Relaxed structures from a DFT study of an N vacancy near the interface of Si3N4 on Si(001)

They can include metastable forms and reference structures, such as a clean host or a free molecule. Learned potentials proposed many of the starting structures, and made any amorphous part.

A periodic cell (H18N71Si163, net moment 1 μB), relaxed in r2SCAN:
252
Lattice="11.5491 0 0 0 11.5491 0 0.5542 0.4135 28.1478" pbc="T T T"
N 6.838 3.522 0.015
Si 6.54 8.943 0.029
N 11.377 5.006 0.07
N 6.534 10.632 0.105
H 0.078 5.974 0.234
N 4.017 3.936 0.455
N 4.142 0.212 0.551
Si 9.701 0.448 0.788
Si 9.908 4.54 0.973
Si 9.708 8.457 0.955
Si 2.462 3.452 1.134
Si 5.623 3.796 1.204
Si 2.536 11.514 1.221
Si 2.812 7.72 1.337
Si 5.631 11.412 1.397
Si 5.207 7.83 1.55
Si 9.963 2.356 2.217
Si 2.123 5.659 2.352
Si 9.767 6.377 2.371
Si 5.883 5.802 2.51
Si 9.634 10.193 2.477
Si 5.984 1.915 2.571
Si 2.167 9.639 2.58
Si 2.265 1.798 2.7
Si 5.72 9.681 2.925
Si 8.032 2.156 3.728
Si 0.184 6.053 3.706
Si 0.202 2.143 3.791
Si 7.875 6.045 3.778
Si 0.103 9.881 3.772
Si 3.971 5.768 3.899
Si 7.83 9.846 3.956
Si 4.146 1.927 4.058
Si 3.85 9.735 4.225
Si 0.195 4.105 5.118
Si 7.941 4.073 5.128
Si 0.177 0.221 5.204
Si 7.906 0.266 5.237
Si 0.179 7.924 5.15
Si 4.062 3.923 5.315
Si 3.967 7.703 5.332
Si 7.864 7.885 5.251
Si 4.021 0.121 5.506
Si 9.846 4.057 6.53
Si 9.826 0.18 6.616
Si 2.079 4.029 6.578
Si 6.038 4.028 6.583
Si 2.037 7.847 6.626
Si 5.951 7.842 6.625
Si 9.826 7.86 6.566
Si 2.029 0.201 6.703
Si 6.03 0.186 6.706
Si 9.843 2.152 7.936
Si 6.007 2.145 8.012
Si 2.064 2.152 8.006
Si 2.08 5.932 7.976
Si 5.997 5.932 7.986
Si 9.841 5.949 7.952
Si 2.091 9.767 7.993
Si 6.004 9.76 8.011
Si 9.836 9.769 7.97
Si 4.033 2.155 9.324
Si 7.951 2.153 9.347
Si 4.034 5.959 9.31
Si 7.926 5.95 9.34
Si 4.041 9.777 9.334
Si 11.718 2.152 9.378
Si 0.192 5.934 9.36
Si 0.197 9.746 9.378
Si 7.931 9.747 9.377
Si 4.046 0.186 10.631
Si 7.963 0.194 10.648
Si 0.209 0.175 10.659
Si 4.031 4.075 10.71
Si 4.047 7.848 10.729
Si 7.934 4.071 10.75
Si 11.756 4.067 10.773
Si 0.218 7.817 10.776
Si 7.928 7.82 10.775
Si 6.002 0.22 11.929
Si 2.134 0.207 12.01
Si 9.873 11.692 12.041
Si 2.148 4.088 12.139
Si 5.959 4.088 12.061
Si 9.853 4.082 12.142
Si 5.964 7.831 12.117
Si 2.154 7.83 12.163
Si 9.856 7.785 12.161
Si 5.941 2.119 13.313
Si 6.044 9.873 13.288
Si 2.18 2.114 13.404
Si 9.905 2.09 13.353
Si 9.869 9.759 13.416
Si 2.116 9.85 13.383
Si 5.939 5.918 13.576
Si 2.183 5.934 13.659
Si 9.878 5.921 13.663
Si 7.907 2.023 14.534
Si 4.119 10.018 14.58
Si 11.819 2.101 14.743
Si 7.918 9.736 14.712
Si 4.091 2.174 14.789
Si 11.772 9.78 14.808
Si 7.862 5.853 14.946
Si 4.096 5.924 15.137
Si 11.836 5.913 15.104
Si 7.899 11.729 15.937
Si 4.207 8.224 15.987
Si 4.066 0.269 16.137
Si 7.927 3.743 16.073
Si 11.697 11.748 16.094
Si 7.822 7.865 16.189
Si 0.329 3.838 16.355
Si 0.356 7.962 16.383
Si 4.102 3.779 16.552
H 9.669 9.784 17.177
Si 9.711 0.706 17.317
Si 9.821 3.171 17.321
Si 9.782 8.295 17.379
Si 2.468 8.735 17.417
Si 6.078 11.706 17.393
Si 2.066 11.795 17.447
Si 5.971 8.537 17.524
Si 6.225 3.215 17.631
Si 2.119 3.321 17.978
N 6.132 10.152 18.202
N 2.16 10.257 18.307
N 1.77 1.628 18.548
N 6.317 1.554 18.457
N 2.921 7.458 18.498
H 11.741 5.316 18.691
N 5.744 7.435 18.849
N 9.644 3.973 18.902
N 6.639 4.332 18.935
H 6.855 10.133 18.932
H 6.503 6.769 18.962
Si 1.361 7.293 19.267
N 4.122 5.121 19.393
Si 4.245 6.832 19.426
N 11.116 9.969 19.483
Si 9.939 11.24 19.457
Si 8.143 4.068 19.703
Si 11.097 4.486 19.725
Si 9.822 8.776 19.662
Si 1.233 10.136 19.808
Si 0.821 1.463 20.033
Si 2.552 4.671 20.092
N 10.706 1.007 20.213
Si 6.398 1.685 20.217
Si 5.393 4.303 20.186
N 8.758 10.156 20.177
H 10.079 1.802 20.277
N 1.544 8.62 20.446
N 0.534 3.173 20.468
N 1.703 6.153 20.482
N 7.774 2.631 20.663
N 5.076 2.705 20.673
N 1.555 11.545 20.82
H 3.954 10.16 20.885
N 9.231 7.808 21.001
H 6.143 8.723 20.955
N 8.324 5.077 21.099
N 4.059 7.127 21.177
N 10.858 5.173 21.311
Si 2.432 7.566 21.417
N 5.968 0.563 21.494
Si 8.316 9.258 21.617
N 5.754 5.093 21.686
H 6.493 5.784 21.656
Si 9.498 6.205 21.711
N 6.592 9.232 21.716
N 3.079 4.368 21.764
N 3.963 10.394 21.878
Si 8.279 3.613 22.004
Si 11.251 3.58 21.972
Si 4.871 1.802 22.138
Si 4.239 5.684 22.193
Si 2.635 11.476 22.211
N 3.158 1.578 22.341
N 9.799 2.833 22.341
Si 5.667 10.577 22.274
H 11.533 8.755 22.477
Si 2.503 3.113 22.801
H 11.012 11.548 22.785
N 2.319 8.025 23.006
N 11.238 7.958 23.029
N 0.808 3.025 23.125
N 8.922 9.552 23.25
N 9.218 6.441 23.439
N 7.99 3.796 23.713
N 8.216 0.947 23.832
N 5.424 2.039 23.798
Si 9.767 8.092 23.84
N 2.075 10.818 23.769
N 10.877 11.512 23.795
Si 9.12 2.409 23.859
N 4.176 5.942 23.902
Si 1.043 7.409 23.897
N 6.029 10.827 23.982
N 1.311 5.767 24.061
H 4.425 7.904 24.171
Si 2.637 9.206 24.206
Si 9.212 11.085 24.176
Si 6.577 0.885 24.422
N 3.048 3.526 24.353
H 0.562 5.258 24.523
Si 8.362 5.314 24.49
N 4.272 8.81 24.606
Si 2.787 5.202 24.73
Si 0.791 11.522 24.749
Si 11.986 2.734 24.775
N 7.006 6.275 24.892
N 10.283 2.497 25.033
Si 4.44 2.793 25.05
Si 5.451 5.638 25.008
Si 5.515 9.758 25.245
N 1.382 8.42 25.267
N 1.289 1.476 25.487
N 10.08 8.396 25.552
N 5.201 4.136 25.78
N 11.945 4.064 25.861
N 8.797 10.838 25.852
N 9.109 4.867 26.007
N 11.889 10.702 26.127
N 6.561 1 26.169
Si 10.305 3.7 26.221
Si 11.658 9.025 26.235
N 3.908 1.717 26.29
N 6.963 8.829 26.268
Si 8.801 9.223 26.35
Si 6.741 7.065 26.439
N 2.781 5.337 26.47
N 4.718 10.561 26.491
N 5.156 6.523 26.562
Si 2.289 1.704 26.912
Si 5.02 0.616 26.975
H 3.991 10.032 26.953
Si 7.985 11.936 27.021
Si 1.395 4.556 27.137
Si 4.41 5.063 27.061
H 10.277 3.24 27.607
Si 8.57 5.068 27.673
N 7.774 6.568 27.676
Si 11.985 11.063 27.806
N 9.017 1.324 27.897
N 2.043 3.168 27.919
N 11.593 9.234 28.006
N 2.022 11.875 27.977
H 7.732 2.967 28.114
H 8.36 7.301 28.066
H 2.981 8.318 28.055
N 8.825 8.995 28.059

A periodic cell (H18N71Si163, charge +1), relaxed in r2SCAN:
252
Lattice="11.5491 0 0 0 11.5491 0 0.5542 0.4135 28.1478" pbc="T T T"
N 6.828 3.519 0.011
Si 6.53 8.943 0.03
N 11.367 5.006 0.071
N 6.52 10.632 0.101
H 0.062 5.976 0.232
N 4.008 3.94 0.448
N 4.133 0.213 0.544
Si 9.693 0.444 0.787
Si 9.705 8.452 0.947
Si 9.899 4.536 0.975
Si 2.455 3.452 1.133
Si 5.614 3.795 1.201
Si 2.528 11.513 1.218
Si 2.81 7.712 1.346
Si 5.62 11.412 1.394
Si 5.205 7.824 1.556
Si 9.96 2.349 2.22
Si 2.123 5.65 2.363
Si 9.764 6.37 2.376
Si 5.882 5.794 2.516
Si 9.636 10.184 2.477
Si 5.979 1.911 2.571
Si 2.167 9.635 2.582
Si 2.265 1.795 2.701
Si 5.72 9.679 2.925
Si 8.029 2.145 3.732
Si 0.183 6.041 3.713
Si 0.202 2.133 3.794
Si 7.875 6.031 3.787
Si 0.105 9.87 3.775
Si 3.975 5.754 3.911
Si 7.832 9.834 3.958
Si 4.146 1.916 4.064
Si 3.852 9.724 4.23
Si 0.2 4.091 5.126
Si 7.945 4.057 5.141
Si 0.182 0.209 5.208
Si 7.91 0.253 5.244
Si 0.184 7.912 5.155
Si 4.071 3.907 5.331
Si 3.973 7.69 5.34
Si 7.867 7.873 5.258
Si 4.027 0.108 5.514
Si 9.854 4.039 6.542
Si 9.834 0.164 6.623
Si 2.084 4.011 6.589
Si 6.048 4.005 6.608
Si 2.042 7.83 6.632
Si 5.958 7.824 6.637
Si 9.832 7.845 6.571
Si 2.034 0.184 6.71
Si 6.038 0.167 6.719
Si 2.073 2.131 8.019
Si 6.022 2.116 8.043
Si 9.858 2.132 7.951
Si 2.088 5.916 7.984
Si 6.008 5.916 8.005
Si 9.853 5.934 7.96
Si 2.1 9.748 8.001
Si 6.015 9.741 8.026
Si 9.848 9.75 7.978
Si 4.036 2.128 9.346
Si 4.04 5.939 9.323
Si 4.049 9.753 9.345
Si 7.98 2.124 9.375
Si 11.732 2.125 9.399
Si 0.203 5.914 9.371
Si 7.945 5.933 9.355
Si 0.209 9.722 9.391
Si 7.948 9.723 9.39
Si 4.034 4.056 10.724
Si 4.055 7.827 10.744
Si 0.231 11.691 10.684
Si 4.054 11.702 10.653
Si 8.006 11.705 10.679
Si 0.217 4.046 10.786
Si 7.954 4.051 10.764
Si 0.235 7.793 10.793
Si 7.954 7.802 10.797
Si 6.028 0.206 11.926
Si 2.146 11.716 12.048
Si 5.97 4.071 12.059
Si 5.979 7.813 12.12
Si 9.922 11.636 12.096
Si 2.151 4.066 12.159
Si 9.871 4.054 12.164
Si 2.166 7.802 12.189
Si 9.885 7.756 12.194
Si 5.96 2.103 13.307
Si 6.091 9.861 13.276
Si 2.191 2.086 13.416
Si 9.92 2.055 13.369
Si 2.138 9.802 13.445
Si 9.948 9.689 13.511
Si 5.953 5.899 13.573
Si 2.183 5.913 13.691
Si 9.894 5.895 13.692
Si 7.915 2.002 14.539
Si 4.176 10.021 14.574
Si 7.946 9.716 14.724
Si 11.831 2.053 14.752
Si 4.113 2.173 14.778
Si 7.866 5.822 14.95
Si 0.314 9.696 14.977
Si 4.113 5.876 15.14
Si 11.844 5.853 15.16
Si 4.305 8.195 15.937
Si 7.897 11.71 15.942
Si 4.084 0.278 16.134
Si 7.932 3.721 16.076
Si 11.689 11.723 16.142
Si 7.82 7.839 16.177
Si 0.333 3.783 16.366
Si 4.119 3.763 16.558
Si 0.352 7.771 16.653
H 9.715 9.747 17.143
Si 9.69 0.71 17.33
Si 9.817 3.162 17.335
Si 2.076 0.314 17.444
Si 9.729 8.271 17.426
Si 6.083 11.707 17.408
Si 2.829 8.947 17.509
Si 6.235 3.21 17.638
Si 6.029 8.527 17.564
Si 2.13 3.334 17.967
N 6.131 10.15 18.224
N 2.21 10.337 18.335
N 6.321 1.553 18.465
N 3.145 7.612 18.513
N 1.787 1.659 18.563
H 11.685 5.306 18.622
N 9.639 3.97 18.906
N 6.646 4.334 18.931
N 5.864 7.441 18.912
H 6.615 6.76 18.975
Si 1.508 7.371 19.038
H 6.816 10.148 18.99
N 4.15 5.151 19.361
N 11.093 10.007 19.449
Si 4.352 6.852 19.47
Si 9.916 11.281 19.469
Si 8.143 4.072 19.708
Si 11.093 4.519 19.712
Si 9.781 8.824 19.684
Si 1.2 10.175 19.804
Si 0.812 1.5 20.034
Si 2.566 4.695 20.018
N 10.699 1.047 20.206
Si 6.392 1.698 20.225
Si 5.398 4.317 20.181
N 8.75 10.201 20.212
H 10.073 1.843 20.278
N 1.685 6.185 20.254
N 1.504 8.611 20.312
N 0.531 3.21 20.451
N 7.766 2.643 20.67
N 5.067 2.725 20.669
H 3.956 10.248 20.847
N 1.527 11.564 20.82
H 6.14 8.739 20.946
N 9.204 7.834 21.002
N 8.316 5.093 21.097
N 4.018 7.143 21.175
N 10.861 5.212 21.297
Si 2.373 7.574 21.328
N 5.951 0.576 21.489
Si 8.293 9.279 21.641
N 3.024 4.43 21.721
N 5.725 5.125 21.677
H 6.484 5.793 21.683
Si 9.487 6.228 21.712
N 6.572 9.248 21.716
N 3.942 10.423 21.853
Si 8.27 3.631 22.009
Si 11.243 3.613 21.962
Si 4.859 1.817 22.136
Si 4.207 5.711 22.192
Si 2.621 11.507 22.204
N 3.141 1.612 22.311
N 9.794 2.862 22.335
Si 5.646 10.592 22.274
H 11.485 8.796 22.504
Si 2.484 3.149 22.77
H 10.994 11.566 22.782
N 2.255 8.052 22.92
N 11.196 7.962 23.002
N 0.796 3.045 23.11
N 8.9 9.56 23.264
N 9.2 6.446 23.438
N 7.974 3.801 23.711
N 2.063 10.837 23.747
N 8.207 0.957 23.827
N 5.409 2.045 23.792
Si 9.741 8.096 23.847
N 10.865 11.517 23.792
Si 9.112 2.419 23.853
N 4.151 5.967 23.896
Si 1.014 7.419 23.856
N 1.294 5.781 24.041
N 6.011 10.839 23.976
H 4.402 7.903 24.149
Si 2.613 9.214 24.15
Si 9.201 11.096 24.183
N 3.044 3.549 24.32
Si 6.566 0.895 24.421
H 0.547 5.28 24.52
Si 8.345 5.318 24.493
N 4.248 8.825 24.552
Si 2.768 5.218 24.725
Si 0.782 11.535 24.742
Si 11.979 2.748 24.764
N 6.99 6.282 24.886
N 10.277 2.507 25.022
Si 4.423 2.805 25.039
Si 5.432 5.654 25.002
N 1.366 8.433 25.216
Si 5.487 9.762 25.231
N 1.282 1.488 25.475
N 10.07 8.403 25.549
N 5.182 4.15 25.768
N 11.937 4.077 25.851
N 8.788 10.845 25.855
N 9.097 4.871 26.005
N 11.891 10.706 26.117
N 6.55 1.004 26.166
Si 10.298 3.708 26.215
Si 11.655 9.03 26.217
N 3.895 1.728 26.28
N 6.95 8.833 26.264
Si 6.726 7.071 26.437
Si 8.79 9.229 26.35
N 2.766 5.343 26.463
N 4.693 10.566 26.475
N 5.137 6.536 26.554
Si 2.279 1.71 26.909
H 3.964 10.041 26.94
Si 5.005 0.62 26.966
Si 7.972 11.94 27.024
Si 1.383 4.56 27.136
Si 4.397 5.071 27.056
H 10.272 3.239 27.598
Si 8.558 5.069 27.673
N 7.758 6.568 27.672
Si 11.979 11.062 27.8
N 9.005 1.324 27.903
N 2.033 3.173 27.916
N 11.587 9.231 27.99
N 2.013 11.88 27.973
H 7.728 2.966 28.117
H 8.343 7.299 28.067
H 2.977 8.303 28.064
N 8.816 8.995 28.057

A periodic cell (H18N71Si163, charge +1), relaxed in HSE06:
252
Lattice="11.5491 0 0 0 11.5491 0 0.5542 0.4135 28.1478" pbc="T T T"
N 6.869 3.537 0.025
Si 6.562 8.95 0.034
N 11.406 5 0.098
N 6.544 10.639 0.118
H 0.09 5.972 0.253
N 4.043 3.954 0.484
N 4.155 0.219 0.576
Si 9.712 0.45 0.814
Si 9.925 4.536 0.97
Si 9.721 8.476 0.961
Si 2.485 3.461 1.142
Si 5.652 3.804 1.213
Si 2.542 11.524 1.224
Si 2.822 7.72 1.345
Si 5.64 11.409 1.416
Si 5.216 7.829 1.551
Si 9.966 2.361 2.221
Si 2.128 5.655 2.347
Si 9.77 6.379 2.361
Si 5.891 5.805 2.513
Si 9.636 10.198 2.491
Si 5.991 1.914 2.573
Si 2.168 9.64 2.575
Si 2.266 1.802 2.7
Si 5.718 9.672 2.933
Si 8.034 2.152 3.725
Si 0.182 6.043 3.694
Si 0.201 2.141 3.788
Si 7.879 6.044 3.771
Si 0.105 9.874 3.769
Si 3.969 5.765 3.889
Si 7.826 9.84 3.956
Si 4.145 1.925 4.053
Si 3.84 9.73 4.223
Si 0.18 4.099 5.109
Si 7.927 4.07 5.116
Si 0.168 7.912 5.136
Si 0.165 0.215 5.192
Si 7.892 0.262 5.226
Si 7.853 7.877 5.243
Si 4.044 3.919 5.304
Si 3.95 7.692 5.321
Si 4.004 0.117 5.496
Si 9.826 4.043 6.514
Si 9.812 7.843 6.547
Si 9.809 0.166 6.597
Si 2.058 4.019 6.566
Si 6.018 4.02 6.564
Si 2.017 7.83 6.613
Si 5.932 7.829 6.607
Si 2.009 0.192 6.69
Si 6.013 0.175 6.688
Si 9.807 2.134 7.913
Si 9.812 5.932 7.93
Si 9.807 9.751 7.941
Si 2.03 2.141 7.991
Si 5.974 2.135 7.985
Si 2.048 5.917 7.964
Si 5.967 5.918 7.966
Si 5.974 9.748 7.986
Si 2.058 9.753 7.971
Si 4.002 2.139 9.297
Si 7.91 2.131 9.318
Si 4.003 5.943 9.288
Si 7.895 5.926 9.313
Si 11.701 5.912 9.341
Si 7.901 9.723 9.342
Si 4.007 9.758 9.301
Si 11.673 2.131 9.353
Si 11.705 9.727 9.35
Si 3.999 0.165 10.593
Si 7.91 0.167 10.61
Si 11.695 11.703 10.628
Si 7.893 4.042 10.718
Si 11.7 4.039 10.748
Si 3.996 4.055 10.683
Si 4.004 7.834 10.699
Si 7.88 7.798 10.735
Si 11.71 7.799 10.744
Si 5.95 11.708 11.891
Si 2.077 0.183 11.954
Si 5.924 4.059 12.032
Si 9.805 11.668 12.012
Si 9.796 4.047 12.124
Si 2.098 4.062 12.09
Si 2.098 7.817 12.115
Si 5.922 7.806 12.079
Si 9.791 7.767 12.124
Si 5.922 2.063 13.243
Si 2.124 2.086 13.345
Si 9.826 2.054 13.348
Si 2.037 9.838 13.33
Si 5.978 9.826 13.28
Si 9.763 9.74 13.379
Si 5.897 5.899 13.534
Si 2.112 5.912 13.587
Si 9.788 5.899 13.617
Si 7.832 1.964 14.544
Si 4.027 9.935 14.541
Si 4.061 2.07 14.68
Si 11.779 2.065 14.712
Si 7.836 9.705 14.724
Si 11.672 9.793 14.725
Si 7.793 5.851 14.943
Si 4.023 5.899 15.04
Si 11.752 5.949 15.01
Si 7.8 3.718 16.038
Si 4.045 8.151 15.97
Si 7.847 11.685 15.98
Si 4.049 11.738 16.069
Si 11.636 11.72 16.077
Si 7.718 7.849 16.225
Si 11.683 3.893 16.266
Si 11.754 8.001 16.258
Si 4.107 3.734 16.361
H 9.595 9.886 17.084
Si 9.676 0.72 17.339
Si 9.678 3.178 17.295
Si 2.063 11.664 17.347
Si 2.037 3.049 17.365
Si 9.688 8.409 17.361
Si 2.265 8.585 17.392
Si 6.009 11.618 17.421
Si 5.782 8.429 17.498
Si 6.124 3.133 17.628
N 6.001 10.041 18.209
N 2.157 10.168 18.258
N 1.861 1.626 18.365
N 6.228 1.497 18.468
N 2.543 7.281 18.515
N 5.395 7.196 18.668
N 9.495 4.081 18.813
N 6.406 4.29 18.926
H 6.177 6.597 18.904
H 6.711 10.005 18.944
H 11.368 7.429 19.04
Si 10.992 4.859 19.405
Si 3.926 6.648 19.38
N 3.665 4.885 19.45
N 11.186 10.048 19.506
Si 10.062 11.363 19.509
Si 1.188 7.295 19.582
Si 7.982 4.126 19.657
Si 9.858 8.892 19.662
Si 1.316 10.173 19.805
Si 1.075 1.565 19.969
H 10.328 2.015 19.969
N 10.933 1.207 20.064
Si 6.363 1.678 20.237
Si 5.131 4.194 20.167
N 8.871 10.292 20.259
N 1.016 3.313 20.472
N 7.722 2.684 20.619
Si 2.275 4.67 20.557
N 1.61 8.704 20.554
N 4.983 2.607 20.695
N 1.716 11.616 20.747
N 1.61 6.237 20.814
H 4.027 10.221 20.912
N 8.26 5.139 21.044
N 9.267 7.876 20.973
N 4.042 7.072 21.136
H 6.153 8.648 21.104
N 10.797 5.168 21.166
H 6.496 5.629 21.45
Si 2.501 7.654 21.531
N 6.019 0.58 21.557
N 5.67 5.054 21.558
Si 8.378 9.321 21.634
Si 9.475 6.241 21.658
N 6.653 9.276 21.724
Si 11.329 3.638 21.849
Si 8.337 3.646 21.927
N 4.016 10.407 21.913
N 3.12 4.391 21.992
Si 4.891 1.784 22.214
N 9.869 2.868 22.23
Si 4.279 5.704 22.247
Si 2.684 11.483 22.246
Si 5.719 10.595 22.322
N 3.186 1.57 22.464
H 11.61 8.791 22.534
H 11.043 11.55 22.798
Si 2.526 3.09 22.938
N 0.816 3.094 23.11
N 11.308 7.984 23.064
N 2.41 8.053 23.113
N 8.979 9.583 23.262
N 9.238 6.48 23.393
N 8.071 3.83 23.632
N 8.259 0.983 23.829
N 5.465 2.073 23.844
Si 9.187 2.436 23.779
Si 9.815 8.119 23.836
N 2.08 10.826 23.78
N 10.9 11.555 23.803
N 4.243 5.958 23.945
Si 1.099 7.438 23.96
N 6.081 10.85 24.022
N 1.364 5.801 24.124
Si 9.242 11.117 24.193
H 4.445 7.929 24.256
Si 2.675 9.249 24.296
Si 6.626 0.916 24.453
N 3.048 3.525 24.479
Si 8.406 5.336 24.458
H 0.621 5.289 24.593
N 4.315 8.849 24.665
Si 12.011 2.779 24.768
Si 2.839 5.226 24.781
Si 0.804 11.555 24.764
N 7.05 6.28 24.901
N 10.315 2.55 24.98
Si 4.475 2.8 25.116
Si 5.503 5.644 25.055
N 1.415 8.459 25.325
Si 5.576 9.78 25.29
N 1.308 1.507 25.48
N 10.104 8.42 25.555
N 5.229 4.152 25.825
N 11.967 4.086 25.879
N 8.811 10.861 25.858
N 9.13 4.886 25.982
N 11.889 10.74 26.14
N 6.593 1.023 26.195
Si 10.321 3.719 26.203
N 3.938 1.705 26.319
N 6.997 8.843 26.275
Si 11.668 9.063 26.256
Si 8.826 9.247 26.354
N 2.815 5.381 26.517
Si 6.793 7.078 26.451
N 4.769 10.568 26.532
N 5.212 6.532 26.589
Si 2.312 1.72 26.917
Si 8.006 0.398 27.047
Si 5.057 0.621 27.01
H 4.055 10.028 26.998
Si 4.439 5.089 27.1
Si 1.425 4.57 27.155
H 10.245 3.21 27.573
Si 8.599 5.075 27.659
N 7.825 6.586 27.684
Si 11.994 11.089 27.823
N 9.036 1.325 27.923
N 2.082 3.182 27.918
N 11.602 9.268 28.017
N 2.03 11.895 27.981
H 7.76 2.983 28.123
H 8.419 7.313 28.066
H 2.997 8.315 28.062
N 8.846 9.015 28.06
